Relaxed point defects in SbBi3S6 (R-3m)

Each is one defect in a periodic cell, named by the atoms that it adds and removes. Nearby atoms may have rearranged, and its site needn't be the most stable one. Unless it was free, the lattice is the bulk crystal's, which may come from another functional.

One Sb vacancy (Bi18S36Sb5), relaxed in r2SCAN+rVV10:
59
Lattice="-7.9727 -4.603 9.3567 3.9863 2.3015 -18.7135 7.9727 -9.206 18.7135" pbc="T T T"
S 2.152 1.242 -15.347
Sb 0.06 0.035 -11.166
Bi 3.989 0.046 -11.142
S 1.938 1.119 -9.463
S -3.944 -2.277 -9.37
Bi -1.918 -1.107 -7.53
Bi 2.083 -1.089 -7.427
S 1.827 -3.563 -6.195
S 6.145 -3.555 -6.191
S -1.802 -3.543 -6.206
S 0.026 0.015 -5.99
S -3.953 -2.282 -3.262
S 3.991 -2.35 -3.335
S -0.018 -2.495 -3.214
Bi 3.964 -4.602 -1.856
Bi 2.015 -1.132 -1.885
Sb 7.973 -4.659 -1.771
Sb -0.049 -4.575 -1.771
Bi -2.021 -1.167 -1.761
S 7.971 -6.831 -0.099
S -1.93 -3.49 -0.099
S 2.064 -3.454 -0.006
Bi 1.934 -5.712 1.848
Bi 5.988 -5.869 1.938
Bi -2.089 -5.689 1.938
Bi -0.083 -2.243 1.926
S 1.815 -8.144 3.161
S 3.981 -4.408 3.166
S 5.866 -7.992 3.357
S -3.988 -4.732 3.357
S -0.036 -4.563 3.365
S 3.947 -6.877 6.022
S 7.994 -7.086 6.115
S -0.001 -6.995 6.095
S -5.915 -3.415 6.063
S -2.139 -3.343 6.115
S 2.154 -3.336 6.14
Bi 4.014 -9.197 7.471
Bi -1.99 -5.781 7.476
Bi 1.983 -5.773 7.501
Bi 5.958 -5.738 7.476
S -2.017 -7.998 9.35
S 2.027 -7.993 9.351
S 5.901 -8.046 9.355
S -4.017 -4.675 9.355
S 4.024 -4.652 9.35
S -0.019 -4.616 9.368
Sb -3.979 -6.904 11.036
Sb 3.99 -6.898 11.036
Bi 0.006 -6.977 11.204
Bi 2.002 -10.458 11.283
S 4.004 -8.995 12.507
S 0.017 -9.258 12.722
S -2.072 -8.011 15.452
S 2.175 -7.974 15.497
S 5.803 -7.974 15.5
Bi 2.034 -10.378 16.928
S -0.021 -9.216 18.724
Bi 0.099 -11.46 20.643
